Relaxed point defects in Cd4ZnSe5 (R3m)

Each is one defect in a periodic cell, named by the atoms that it adds and removes. Nearby atoms may have rearranged, and its site needn't be the most stable one. Unless it was free, the lattice is the bulk crystal's, which may come from another functional.

One Se vacancy (Cd28Se34Zn7, charge +2), relaxed in r2SCAN+rVV10:
69
Lattice="-8.4792 -7.3432 0 2.1198 -11.0148 0 0 -2.4477 17.4467" pbc="T T T"
Se -6.365 -18.446 2.635
Se -4.157 -14.647 2.643
Se -6.357 -10.978 2.58
Se -2.143 -11.029 2.584
Se -4.207 -7.361 2.589
Se -0.063 -7.288 2.648
Se -2.122 -3.67 2.62
Cd -6.351 -15.917 2.893
Cd -0.068 -12.251 3.542
Cd -4.28 -12.188 3.545
Cd -4.192 -4.957 3.543
Cd 0.031 -4.822 3.538
Cd -6.294 -8.555 3.552
Cd -2.13 -8.63 3.553
Se -0.085 -12.31 6.198
Se -4.178 -12.196 6.199
Se -6.366 -8.642 6.206
Se -2.202 -8.538 6.208
Se -4.125 -4.929 6.202
Se -0.019 -4.781 6.197
Zn -4.255 -9.795 6.94
Zn -2.137 -13.544 6.986
Zn -2.027 -6.101 6.996
Zn -0.067 -2.389 6.995
Zn -6.347 -12.709 7.12
Zn -0.647 -10.147 7.113
Zn -5.718 -6.499 7.114
Se -4.276 -17.11 9.341
Se -6.36 -13.495 9.345
Se 0.041 -9.766 9.338
Se -2.096 -13.418 9.381
Se -4.24 -9.794 9.365
Se -2.17 -6.118 9.389
Se 0.019 -2.49 9.386
Cd -6.357 -18.419 10.314
Cd -4.187 -14.655 10.313
Cd -0.051 -7.312 10.315
Cd -2.124 -3.671 10.343
Cd -6.327 -11.046 10.375
Cd -2.098 -10.967 10.366
Cd -4.292 -7.36 10.366
Se -6.356 -18.35 12.918
Se -4.253 -14.694 12.916
Se 0.012 -7.356 12.916
Se -2.12 -3.66 12.944
Se -6.364 -11.006 12.968
Se -2.11 -11.019 12.959
Se -4.247 -7.345 12.959
Cd -6.357 -15.919 13.887
Cd -2.124 -15.902 13.856
Cd -4.239 -12.253 13.861
Cd 0.022 -12.235 13.893
Cd -6.373 -8.558 13.902
Cd -2.11 -8.564 13.866
Cd -0.01 -4.914 13.855
Se -6.356 -15.937 16.516
Se -2.095 -15.89 16.479
Se -4.238 -12.242 16.481
Se 0.028 -12.22 16.523
Se -6.382 -8.554 16.531
Se -2.145 -8.554 16.488
Se -0.002 -4.932 16.478
Cd -4.19 -17.107 17.414
Cd -6.347 -13.478 17.383
Cd -2.109 -13.446 17.386
Cd -4.253 -9.802 17.39
Cd -0.04 -9.764 17.418
Cd -2.123 -6.121 17.43
Cd 0.001 -2.51 17.405

One Se vacancy (Cd28Se34Zn7, charge -2), relaxed in r2SCAN+rVV10:
69
Lattice="-8.4792 -7.3432 0 2.1198 -11.0148 0 0 -2.4477 17.4467" pbc="T T T"
Se -4.307 -14.642 2.261
Se -6.362 -18.324 2.589
Se -6.392 -11.001 2.61
Se -2.163 -11.002 2.595
Se -4.263 -7.328 2.611
Se -2.132 -3.662 2.603
Se -0.043 -7.357 2.654
Cd -4.356 -4.815 3.412
Cd -6.311 -15.838 3.488
Cd -4.295 -12.313 3.483
Cd -0.011 -12.209 3.512
Cd -6.378 -8.573 3.549
Cd -2.15 -8.573 3.585
Cd -0.004 -4.911 3.581
Se -4.24 -4.885 6.131
Se -6.342 -15.908 6.179
Se -4.244 -12.256 6.176
Se 0.008 -12.219 6.19
Se -6.358 -8.568 6.219
Se -0.012 -4.892 6.246
Se -2.136 -8.563 6.251
Zn -4.215 -17.127 6.886
Zn -6.36 -13.48 6.913
Zn -2.109 -13.469 6.867
Zn -4.245 -9.815 6.913
Zn 0.01 -9.778 6.909
Zn -2.125 -6.113 6.931
Zn 0.002 -2.445 6.911
Se -4.211 -17.137 9.327
Se -2.084 -13.459 9.314
Se -6.376 -13.481 9.359
Se -4.225 -9.805 9.364
Se -0.001 -9.769 9.362
Se -2.065 -6.142 9.4
Se 0.013 -2.443 9.352
Cd -6.35 -18.345 10.311
Cd -4.213 -14.678 10.281
Cd -6.351 -11.029 10.327
Cd -4.22 -7.345 10.34
Cd -2.103 -3.675 10.336
Cd -2.101 -11.035 10.358
Cd 0.048 -7.374 10.502
Se -6.316 -18.324 12.915
Se -4.226 -14.706 12.883
Se -6.335 -11.052 12.949
Se -2.111 -11.045 12.989
Se -4.183 -7.338 12.969
Se -2.04 -3.648 12.968
Se 0.257 -7.513 13.134
Cd -2.087 -15.858 13.909
Cd -6.35 -8.593 13.904
Cd -2.034 -8.559 13.948
Cd 0.032 -5.007 13.928
Cd -4.23 -12.312 13.974
Cd 0.083 -12.197 13.978
Cd -5.974 -16.094 14.451
Se -2.135 -15.768 16.537
Se -6.368 -8.464 16.528
Se -4.535 -12.502 16.593
Se 0.065 -11.868 16.603
Se -2.206 -8.691 16.569
Se 0 -4.918 16.554
Cd -4.701 -16.762 16.787
Cd 2.082 -13.429 17.349
Cd -6.696 -14.19 17.408
Cd -2.089 -13.241 17.356
Cd -4.391 -9.973 17.392
Cd 0.346 -9.18 17.445
Cd -2.203 -6.168 17.363

One Se vacancy (Cd28Se34Zn7, charge +1, atomic moments summing to 0.4 μB), loosely relaxed in r2SCAN+rVV10:
69
Lattice="-8.4792 -7.3432 0 2.1198 -11.0148 0 0 -2.4477 17.4467" pbc="T T T"
Cd -6.352 -18.323 0.069
Cd -4.279 -14.712 0.091
Cd 0.038 -7.367 0.068
Se -6.362 -11.012 2.585
Se -2.127 -11.029 2.606
Se -4.229 -7.343 2.597
Se -2.115 -3.687 2.592
Se -6.354 -18.229 2.718
Se -4.375 -14.77 2.738
Se 0.121 -7.428 2.717
Cd -4.248 -12.281 3.478
Cd 0.035 -12.242 3.458
Cd -6.375 -8.564 3.479
Cd -2.094 -8.561 3.485
Cd -4.267 -4.879 3.48
Cd 0.007 -4.943 3.47
Cd -6.379 -15.937 4.09
Se -0.068 -12.307 6.144
Se -4.177 -12.195 6.158
Se -6.369 -8.641 6.16
Se -2.204 -8.542 6.167
Se -4.126 -4.914 6.157
Se -0.013 -4.791 6.154
Zn -2.128 -13.519 6.934
Zn -4.262 -9.793 6.903
Zn -2.038 -6.103 6.94
Zn -6.341 -12.828 7.017
Zn -0.538 -10.083 6.994
Zn -5.792 -6.451 7.013
Zn -0.058 -2.391 6.951
Se -4.273 -17.103 9.291
Se -6.365 -13.486 9.301
Se -2.094 -13.419 9.343
Se -4.246 -9.782 9.338
Se 0.045 -9.754 9.282
Se -2.167 -6.111 9.348
Se 0.006 -2.484 9.355
Cd -6.358 -18.403 10.271
Cd -4.197 -14.65 10.273
Cd -6.334 -11.042 10.331
Cd -2.089 -10.955 10.302
Cd -4.297 -7.34 10.328
Cd -0.051 -7.309 10.289
Cd -2.131 -3.672 10.335
Se -6.356 -18.349 12.887
Se -4.246 -14.691 12.889
Se -6.362 -11.011 12.936
Se -2.1 -11.006 12.912
Se -4.238 -7.342 12.939
Se 0.006 -7.333 12.906
Se -2.136 -3.676 12.95
Cd -4.223 -12.243 13.845
Cd -6.359 -15.912 13.871
Cd -2.145 -15.91 13.906
Cd 0.02 -12.234 13.883
Cd -6.371 -8.557 13.885
Cd -2.106 -8.566 13.885
Cd -0.004 -4.893 13.895
Se -6.356 -15.922 16.5
Se -2.166 -15.941 16.533
Se -4.229 -12.238 16.469
Se 0.01 -12.241 16.511
Se -6.361 -8.561 16.513
Se -2.071 -8.585 16.513
Se -0.004 -4.853 16.522
Cd -6.357 -13.459 17.392
Cd -2.117 -13.475 17.416
Cd -4.223 -9.79 17.406
Cd -2.12 -6.124 17.394

One Se vacancy (Cd28Se34Zn7, charge -1, atomic moments summing to 0.5 μB), relaxed in r2SCAN+rVV10:
69
Lattice="-8.4792 -7.3432 0 2.1198 -11.0148 0 0 -2.4477 17.4467" pbc="T T T"
Se -4.312 -14.638 2.298
Se -6.399 -11.039 2.536
Se -6.371 -18.335 2.607
Se -2.161 -10.993 2.6
Se -4.275 -7.327 2.612
Se -0.011 -7.323 2.58
Se -2.149 -3.659 2.608
Cd -4.356 -4.824 3.446
Cd -6.325 -15.845 3.505
Cd -4.293 -12.292 3.502
Cd -0.025 -12.214 3.545
Cd -6.385 -8.609 3.526
Cd -2.127 -8.544 3.546
Cd -0.014 -4.896 3.586
Se -4.243 -4.888 6.146
Se -6.348 -15.908 6.183
Se -4.246 -12.251 6.179
Se -0.004 -12.227 6.212
Se -6.358 -8.576 6.195
Se -2.119 -8.556 6.214
Se -0.005 -4.885 6.242
Zn -4.219 -17.135 6.88
Zn -6.355 -13.479 6.916
Zn -2.123 -13.475 6.891
Zn -4.236 -9.804 6.895
Zn 0.008 -9.781 6.912
Zn -2.118 -6.117 6.923
Zn 0.002 -2.436 6.922
Se -4.209 -17.142 9.33
Se -2.11 -13.481 9.344
Se -4.217 -9.8 9.345
Se -6.362 -13.478 9.366
Se 0.006 -9.779 9.367
Se -2.06 -6.14 9.39
Se 0.017 -2.417 9.369
Cd -6.339 -18.322 10.347
Cd -4.235 -14.704 10.329
Cd -6.345 -11.019 10.307
Cd -2.104 -11.04 10.334
Cd -4.21 -7.349 10.322
Cd -2.095 -3.674 10.318
Cd 0.052 -7.375 10.466
Se -6.333 -11.041 12.94
Se -6.312 -18.282 12.979
Se -4.256 -14.73 12.959
Se -2.103 -11.045 12.974
Se -4.181 -7.338 12.959
Se -2.042 -3.654 12.961
Se 0.221 -7.488 13.121
Cd -2.072 -15.87 13.9
Cd -4.22 -12.291 13.95
Cd -6.336 -8.59 13.889
Cd -2.052 -8.569 13.933
Cd 0.039 -4.982 13.921
Cd 0.076 -12.21 13.953
Cd -6.113 -16.015 14.452
Se -2.21 -15.792 16.531
Se -6.396 -8.433 16.519
Se -4.507 -12.42 16.577
Se 0.083 -11.966 16.59
Se -2.124 -8.671 16.567
Se 0.012 -4.987 16.556
Cd -4.743 -16.773 16.942
Cd -6.576 -14.147 17.329
Cd -2.11 -13.266 17.378
Cd -4.358 -9.884 17.407
Cd 0.393 -9.321 17.371
Cd -2.242 -6.151 17.386
Cd 0 -2.474 17.388

One interstitial Se atom (Cd28Se36Zn7, charge -2), relaxed in r2SCAN+rVV10:
71
Lattice="-8.4792 -7.3432 0 2.1198 -11.0148 0 0 -2.4477 17.4467" pbc="T T T"
Cd -4.25 -14.662 0.009
Cd -2.115 -11.003 0.009
Cd -8.454 -7.334 0.029
Cd 0.004 -7.339 0.012
Cd -2.11 -3.662 0.071
Se -6.341 -18.332 2.632
Se -4.231 -14.674 2.616
Se -6.353 -11.025 2.588
Se -2.082 -10.991 2.615
Se -4.25 -7.315 2.585
Se 0.012 -7.323 2.621
Se -2.108 -3.656 2.654
Cd -4.216 -12.222 3.571
Cd -6.344 -8.576 3.583
Cd -2.127 -8.534 3.58
Cd -6.349 -15.887 3.665
Cd 0.022 -12.214 3.729
Cd -4.237 -4.892 3.726
Cd 0.026 -4.883 3.731
Se -2.156 -3.738 6.139
Se -3.858 -12.199 6.187
Se 0.17 -11.5 6.216
Se -6.504 -8.926 6.193
Se -2.347 -8.304 6.203
Se 0.615 -5.329 6.209
Se -4.984 -5.232 6.189
Se -6.351 -15.874 6.288
Zn -4.653 -17.61 6.866
Zn -5.777 -13.54 6.873
Zn -1.593 -13.078 6.881
Zn -4.25 -9.81 6.857
Zn -0.169 -9.248 6.866
Zn -2.769 -5.943 6.916
Zn 0.048 -3.049 6.881
Se -4.324 -17.247 9.342
Se -6.234 -13.467 9.342
Se -2.087 -13.421 9.304
Se -4.246 -9.801 9.322
Se -0.057 -9.681 9.345
Se -2.203 -6.13 9.325
Se -0.003 -2.511 9.311
Cd -6.48 -18.402 10.206
Cd -4.157 -14.777 10.193
Cd 0.025 -7.233 10.191
Cd -2.137 -3.691 10.235
Cd -6.356 -11.029 10.267
Cd -2.116 -10.998 10.27
Cd -4.291 -7.372 10.286
Se -6.392 -18.37 12.869
Se -4.215 -14.712 12.862
Se -6.36 -11.012 12.916
Se -2.117 -10.997 12.917
Se -4.247 -7.347 12.929
Se 0.002 -7.304 12.861
Se -2.126 -3.675 12.9
Cd -6.365 -15.911 13.791
Cd -4.234 -12.267 13.814
Cd -6.386 -8.558 13.846
Cd -2.113 -15.912 13.877
Cd -0.007 -12.252 13.864
Cd -2.095 -8.544 13.85
Cd -0.006 -4.885 13.873
Se -6.366 -15.91 16.431
Se -4.23 -12.24 16.447
Se -2.11 -15.905 16.5
Se 0.015 -12.236 16.489
Se -6.357 -8.545 16.472
Se -2.107 -8.543 16.479
Se 0.001 -4.884 16.495
Cd -6.347 -13.469 17.427
Cd -4.231 -9.791 17.421

One interstitial Se atom (Cd28Se36Zn7, charge -1, atomic moments summing to 0.7 μB), relaxed in r2SCAN+rVV10:
71
Lattice="-8.4792 -7.3432 0 2.1198 -11.0148 0 0 -2.4477 17.4467" pbc="T T T"
Cd -4.277 -14.641 0.012
Cd -2.145 -10.979 0.02
Cd 2.101 -10.988 0.012
Cd -0.02 -7.296 0.022
Se -6.372 -10.953 2.501
Se -6.372 -18.311 2.628
Se -4.272 -14.618 2.631
Se -2.173 -10.987 2.635
Se -4.277 -7.29 2.609
Se -2.173 -3.608 2.583
Se -0.038 -7.288 2.652
Cd -6.377 -15.862 3.596
Cd -4.334 -12.174 3.648
Cd -0.027 -12.182 3.612
Cd -6.379 -8.562 3.588
Cd -2.167 -8.532 3.57
Cd -4.272 -4.853 3.623
Cd -0.038 -4.827 3.601
Se -7.292 -11.939 5.93
Se -1.668 -4.179 6.129
Se -6.453 -15.881 6.235
Se -3.869 -12.31 6.238
Se 0.114 -11.896 6.214
Se -6.348 -8.563 6.223
Se -2.266 -8.51 6.214
Se -4.713 -5.006 6.219
Zn -1.66 -13.631 6.804
Zn -4.53 -17.265 6.942
Zn -4.259 -9.898 6.868
Zn -0.117 -9.587 6.921
Zn 0.026 -2.45 6.888
Zn -5.926 -13.582 6.968
Zn -2.641 -6.203 6.979
Se -2.079 -13.529 9.262
Se -4.263 -9.854 9.321
Se -0.015 -2.492 9.339
Se -4.312 -17.208 9.388
Se -6.32 -13.523 9.376
Se -0.037 -9.791 9.363
Se -2.211 -6.211 9.388
Cd -2.134 -11.097 10.22
Cd -6.432 -18.422 10.309
Cd -4.181 -14.746 10.257
Cd -6.379 -11.064 10.259
Cd -4.319 -7.438 10.323
Cd -0.017 -7.355 10.261
Cd -2.129 -3.745 10.25
Se -6.397 -18.372 12.939
Se -4.243 -14.695 12.894
Se -6.382 -11.014 12.9
Se -2.118 -11.013 12.863
Se -0.015 -7.329 12.899
Se -2.142 -3.673 12.896
Se -4.271 -7.364 12.95
Cd -6.374 -15.909 13.839
Cd -4.238 -12.235 13.801
Cd -2.12 -8.579 13.847
Cd -2.131 -15.916 13.858
Cd -0.038 -12.257 13.884
Cd -6.394 -8.584 13.887
Cd -0.024 -4.888 13.854
Se -4.217 -12.18 16.425
Se -6.389 -15.873 16.467
Se -2.164 -15.864 16.48
Se -0.023 -12.197 16.511
Se -6.383 -8.528 16.509
Se -2.13 -8.524 16.476
Se -0.032 -4.854 16.472
Cd -6.342 -13.395 17.355
Cd -4.246 -9.756 17.435
Cd -2.162 -6.07 17.431

One interstitial Zn atom (Cd28Se35Zn8, charge +2), relaxed in r2SCAN+rVV10:
71
Lattice="-8.4792 -7.3432 0 2.1198 -11.0148 0 0 -2.4477 17.4467" pbc="T T T"
Zn -6.322 -6.085 1.71
Se -6.247 -18.281 2.591
Se -4.22 -14.757 2.581
Se -6.318 -11.075 2.613
Se -2.086 -10.993 2.592
Se -4.284 -7.277 2.577
Se -0.059 -7.293 2.617
Se -2.03 -3.591 2.612
Cd -4.178 -12.161 3.649
Cd -0.015 -12.212 3.648
Cd -6.472 -15.801 3.695
Cd -6.32 -8.7 3.678
Cd -2.066 -8.6 3.654
Cd 0.028 -4.872 3.654
Cd -4.074 -4.798 3.68
Se -4.213 -12.247 6.241
Se 0.044 -12.215 6.242
Se -2.123 -8.551 6.249
Se -6.348 -15.895 6.278
Se -6.338 -8.564 6.263
Se -4.225 -4.878 6.263
Se 0.014 -4.888 6.26
Zn -4.218 -17.133 6.932
Zn -6.347 -13.448 6.942
Zn -2.079 -13.448 6.935
Zn -4.223 -9.8 6.943
Zn 0.01 -9.782 6.944
Zn -2.103 -6.103 6.94
Zn 0.031 -2.458 6.945
Se -2.094 -13.449 9.348
Se -4.222 -17.136 9.352
Se -6.336 -13.44 9.359
Se -4.233 -9.79 9.362
Se 0.016 -9.78 9.36
Se -2.115 -6.118 9.357
Se 0.022 -2.428 9.364
Cd -6.344 -18.343 10.298
Cd -4.214 -14.684 10.253
Cd -6.351 -11.004 10.312
Cd -2.105 -11.008 10.275
Cd -4.227 -7.347 10.295
Cd 0.021 -7.328 10.262
Cd -2.095 -3.669 10.261
Se -6.348 -18.334 12.942
Se -4.225 -14.681 12.882
Se -2.107 -11.002 12.899
Se -4.212 -7.327 12.939
Se 0.013 -7.33 12.886
Se -2.1 -3.655 12.889
Se -6.351 -11.009 12.955
Cd -6.345 -15.871 13.817
Cd -2.102 -15.876 13.801
Cd -4.207 -12.246 13.803
Cd 0.004 -12.237 13.811
Cd -6.338 -8.553 13.757
Cd -2.08 -8.567 13.817
Cd -0.011 -4.901 13.822
Se -2.053 -15.886 16.444
Se -4.245 -12.3 16.447
Se -6.4 -15.883 16.457
Se -0.028 -12.201 16.454
Se -2.07 -8.542 16.458
Se 0.004 -4.939 16.461
Se -6.351 -8.558 16.641
Cd -4.224 -16.957 17.309
Cd 1.987 -13.544 17.332
Cd -4.092 -9.884 17.304
Cd -6.363 -13.461 17.434
Cd -2.109 -13.461 17.398
Cd 0.011 -9.792 17.437
Cd -2.112 -6.13 17.434

Cd in place of one Se atom (Cd29Se34Zn7, charge +2), loosely relaxed in r2SCAN+rVV10:
70
Lattice="-8.4792 -7.3432 0 2.1198 -11.0148 0 0 -2.4477 17.4467" pbc="T T T"
Cd -4.238 -14.691 0
Cd -0.004 -7.341 0.003
Se -6.355 -10.998 2.575
Se -2.13 -11.019 2.59
Se -4.224 -7.352 2.591
Se -2.114 -3.671 2.602
Se -6.362 -18.376 2.664
Se -4.21 -14.679 2.668
Se -0.019 -7.322 2.673
Cd -6.355 -15.908 3.401
Cd -0.037 -12.251 3.516
Cd -4.259 -12.207 3.518
Cd -6.323 -8.571 3.517
Cd -2.135 -8.603 3.535
Cd -4.2 -4.93 3.52
Cd 0.023 -4.85 3.521
Se -0.054 -12.303 6.177
Se -4.191 -12.2 6.181
Se -6.368 -8.641 6.181
Se -2.202 -8.547 6.196
Se -4.13 -4.903 6.182
Se -0.017 -4.802 6.184
Cd -6.359 -15.899 6.554
Zn -4.265 -9.796 6.932
Zn -2.131 -13.511 6.953
Zn -6.351 -12.844 7.038
Zn -0.548 -10.096 7.034
Zn -5.806 -6.435 7.021
Zn -2.044 -6.113 6.961
Zn -0.045 -2.396 6.968
Se -4.285 -17.101 9.299
Se -6.363 -13.518 9.317
Se 0.056 -9.756 9.307
Se -2.09 -13.42 9.355
Se -4.246 -9.793 9.352
Se -2.169 -6.118 9.363
Se 0.01 -2.494 9.366
Cd -6.352 -18.427 10.31
Cd -4.176 -14.652 10.311
Cd -6.337 -11.048 10.343
Cd -2.1 -10.969 10.329
Cd -4.286 -7.356 10.34
Cd -0.063 -7.31 10.327
Cd -2.128 -3.678 10.343
Se -6.355 -18.351 12.909
Se -4.249 -14.692 12.909
Se -6.363 -11.02 12.938
Se -2.099 -11.005 12.925
Se -4.252 -7.342 12.937
Se 0.007 -7.345 12.923
Se -2.13 -3.669 12.945
Cd -4.224 -12.243 13.846
Cd -6.357 -15.917 13.882
Cd -2.133 -15.908 13.881
Cd 0.018 -12.237 13.885
Cd -6.371 -8.572 13.885
Cd -2.118 -8.56 13.874
Cd -0.009 -4.9 13.878
Se -6.36 -15.925 16.508
Se -2.13 -15.915 16.503
Se -4.232 -12.239 16.467
Se 0.012 -12.228 16.513
Se -6.369 -8.563 16.512
Se -2.113 -8.567 16.498
Se -0.003 -4.889 16.499
Cd -6.351 -13.464 17.376
Cd -2.117 -13.461 17.393
Cd -4.238 -9.799 17.392
Cd -2.12 -6.121 17.408
Cd 0.001 -2.454 17.442

Cd in place of one Se atom (Cd29Se34Zn7, charge +4), relaxed in r2SCAN+rVV10:
70
Lattice="-8.4792 -7.3432 0 2.1198 -11.0148 0 0 -2.4477 17.4467" pbc="T T T"
Cd -3.653 -15.017 0.172
Cd -6.332 -10.348 0.181
Cd -0.591 -7.633 0.182
Cd -6.354 -13.464 2.012
Se -4.233 -7.357 2.461
Se -6.362 -18.491 2.565
Se -2.018 -10.951 2.559
Se -2.24 -3.612 2.561
Se -4.213 -14.732 2.713
Se -6.345 -10.976 2.713
Se -0.046 -7.337 2.717
Cd -6.393 -16.195 3.727
Cd -0.009 -12.243 3.687
Cd -3.979 -12.139 3.731
Cd -2.358 -8.662 3.744
Cd -6.307 -8.3 3.74
Cd -4.048 -5.084 3.728
Cd -0.231 -4.719 3.733
Se -6.358 -15.913 6.272
Se -4.236 -12.234 6.275
Se -0.001 -12.226 6.261
Se -6.356 -8.58 6.28
Se -2.114 -8.545 6.284
Se -4.265 -4.896 6.272
Se -0.005 -4.896 6.273
Zn -6.355 -13.468 6.929
Zn -2.1 -13.454 6.932
Zn -0.024 -2.451 6.934
Zn -4.248 -17.157 6.971
Zn -4.219 -9.788 6.953
Zn 0.009 -9.799 6.953
Zn -2.135 -6.097 6.955
Se -6.361 -13.479 9.337
Se -2.091 -13.452 9.333
Se -4.239 -9.791 9.35
Se -0.006 -2.484 9.334
Se -4.257 -17.127 9.373
Se 0.012 -9.778 9.36
Se -2.152 -6.1 9.352
Cd -6.365 -18.412 10.214
Cd -4.203 -14.66 10.214
Cd -6.353 -11.031 10.219
Cd -2.111 -11.009 10.224
Cd -4.256 -7.351 10.24
Cd -0.036 -7.319 10.218
Cd -2.123 -3.67 10.286
Se -6.364 -10.963 12.85
Se -6.371 -18.447 12.868
Se -4.168 -14.67 12.868
Se -2.159 -11.051 12.854
Se -4.192 -7.367 12.87
Se -0.051 -7.299 12.874
Se -2.126 -3.674 12.911
Cd -6.354 -15.93 13.14
Cd -4.304 -12.228 13.729
Cd -0.06 -12.242 13.747
Cd -2.1 -8.642 13.742
Cd 0.035 -4.849 13.728
Cd -2.092 -15.971 13.755
Cd -6.305 -8.53 13.756
Se -2.106 -15.861 16.415
Se -4.179 -12.281 16.393
Se 0.037 -12.21 16.407
Se -6.454 -8.578 16.416
Se -2.14 -8.487 16.404
Se 0.001 -4.912 16.395
Cd -4.267 -9.794 17.216
Cd -2.062 -13.454 17.391
Cd 2.061 -13.497 17.401
Cd -2.099 -6.064 17.394

Cd in place of one Se atom (Cd29Se34Zn7, charge -2), relaxed in r2SCAN+rVV10:
70
Lattice="-8.4792 -7.3432 0 2.1198 -11.0148 0 0 -2.4477 17.4467" pbc="T T T"
Cd -6.257 -13.937 1.135
Se -6.335 -18.336 2.596
Se -6.341 -11.012 2.628
Se -2.105 -11.036 2.572
Se -4.209 -7.405 2.634
Se -2.067 -3.704 2.604
Se 0.058 -7.407 2.677
Se -4.172 -14.768 2.782
Cd 0.032 -12.253 3.51
Cd -4.215 -12.277 3.585
Cd -6.363 -8.576 3.583
Cd -2.089 -8.629 3.596
Cd -4.132 -4.967 3.607
Cd 0.041 -4.953 3.598
Cd -6.322 -15.968 3.761
Se -4.23 -12.221 6.25
Se 0.005 -12.239 6.189
Se -6.357 -8.56 6.242
Se -2.127 -8.57 6.256
Se -4.217 -4.902 6.27
Se 0 -4.897 6.254
Se -6.362 -15.93 6.375
Zn -2.105 -13.457 6.91
Zn -6.35 -13.449 6.939
Zn -4.239 -9.791 6.944
Zn -2.11 -6.121 6.95
Zn 0.002 -2.454 6.905
Zn -4.205 -17.146 6.952
Zn -0.024 -9.822 6.951
Se -2.116 -13.444 9.347
Se 0.001 -2.46 9.331
Se -4.224 -17.143 9.376
Se -6.372 -13.452 9.369
Se -4.244 -9.788 9.387
Se -0.039 -9.798 9.382
Se -2.125 -6.118 9.381
Cd -6.372 -18.369 10.279
Cd -4.239 -14.681 10.298
Cd -6.369 -11.012 10.345
Cd -2.122 -3.659 10.314
Cd -2.138 -11.027 10.391
Cd -4.234 -7.344 10.366
Cd -0.009 -7.34 10.36
Se -6.334 -18.373 12.864
Se -4.272 -14.728 12.894
Se 0.07 -7.432 12.948
Se -2.068 -3.63 12.93
Se -6.369 -11.056 12.961
Se -2.138 -11.039 13.008
Se -4.264 -7.325 12.975
Cd -2.088 -15.845 13.877
Cd -4.255 -12.316 13.935
Cd -6.396 -8.612 13.944
Cd -2.132 -8.54 13.934
Cd -0.015 -4.996 13.919
Cd 0.065 -12.206 13.965
Cd -6.238 -16.016 14.24
Cd 0.414 -8.874 16.349
Cd -4.579 -16.75 16.42
Se -2.056 -15.731 16.502
Se -0.116 -4.764 16.544
Se -4.476 -12.549 16.557
Se 0.052 -11.742 16.56
Se -2.287 -8.702 16.562
Se -6.292 -8.472 16.559
Cd -6.744 -13.897 17.289
Cd 2.063 -13.261 17.342
Cd -2.011 -13.224 17.339
Cd -4.403 -10.057 17.415
Cd -2.209 -6.212 17.369

Cd in place of one Se atom (Cd29Se34Zn7, charge -4), relaxed in r2SCAN+rVV10:
70
Lattice="-8.4792 -7.3432 0 2.1198 -11.0148 0 0 -2.4477 17.4467" pbc="T T T"
Cd 2.022 -10.862 0.054
Cd -4.027 -7.125 0.125
Cd -6.242 -13.094 0.463
Se -4.279 -14.693 2.407
Se -6.409 -11.066 2.524
Se -2.23 -11.062 2.648
Se -6.401 -18.307 2.687
Se -0.159 -7.437 2.743
Se -4.301 -7.331 2.729
Se -2.132 -3.688 2.665
Cd -6.428 -8.668 3.543
Cd -6.357 -15.797 3.561
Cd -4.355 -12.337 3.587
Cd -0.057 -12.238 3.556
Cd 0.006 -4.954 3.59
Cd -4.35 -4.817 3.578
Cd -2.226 -8.646 3.698
Se -6.369 -15.913 6.225
Se -4.271 -12.259 6.241
Se -0.013 -12.239 6.226
Se -6.379 -8.565 6.216
Se -4.258 -4.895 6.249
Se -2.165 -8.605 6.339
Se -0.021 -4.902 6.262
Zn -4.25 -17.143 6.926
Zn -6.387 -13.488 6.935
Zn -2.132 -13.473 6.902
Zn -4.29 -9.82 6.932
Zn 0.008 -9.801 6.927
Zn -2.133 -6.13 6.933
Zn -0.003 -2.449 6.914
Se -2.13 -13.449 9.344
Se -4.27 -17.149 9.371
Se -6.372 -13.516 9.372
Se -4.275 -9.792 9.375
Se 0.049 -9.772 9.364
Se -2.094 -6.152 9.385
Se -0.009 -2.408 9.363
Cd -6.397 -11.064 10.285
Cd -2.093 -10.983 10.266
Cd -4.249 -7.329 10.345
Cd -2.125 -3.683 10.276
Cd -4.218 -14.706 10.379
Cd -6.365 -18.358 10.496
Cd 0.006 -7.368 10.495
Se -6.343 -11.058 12.896
Se -2.015 -10.947 12.876
Se -2.113 -3.642 12.898
Se -4.303 -14.731 12.975
Se -4.207 -7.322 12.97
Se -6.313 -18.083 13.086
Se 0.243 -7.465 13.092
Cd -4.106 -12.25 13.775
Cd -6.41 -8.577 13.785
Cd -0.033 -4.974 13.837
Cd -2.128 -15.841 13.944
Cd 0.139 -12.189 13.861
Cd -2.03 -8.492 13.913
Cd -6.149 -15.738 14.946
Cd -6.257 -13.308 16.41
Se -3.995 -11.938 16.403
Se -6.293 -8.957 16.408
Se -0.185 -12.368 16.48
Se -1.889 -8.546 16.537
Se -0.088 -4.689 16.46
Cd -4.629 -17.401 16.642
Se -2.184 -16.121 16.558
Cd -2.314 -13.67 17.425
Cd 0.3 -9.935 17.37
Cd -2.046 -6.103 17.442
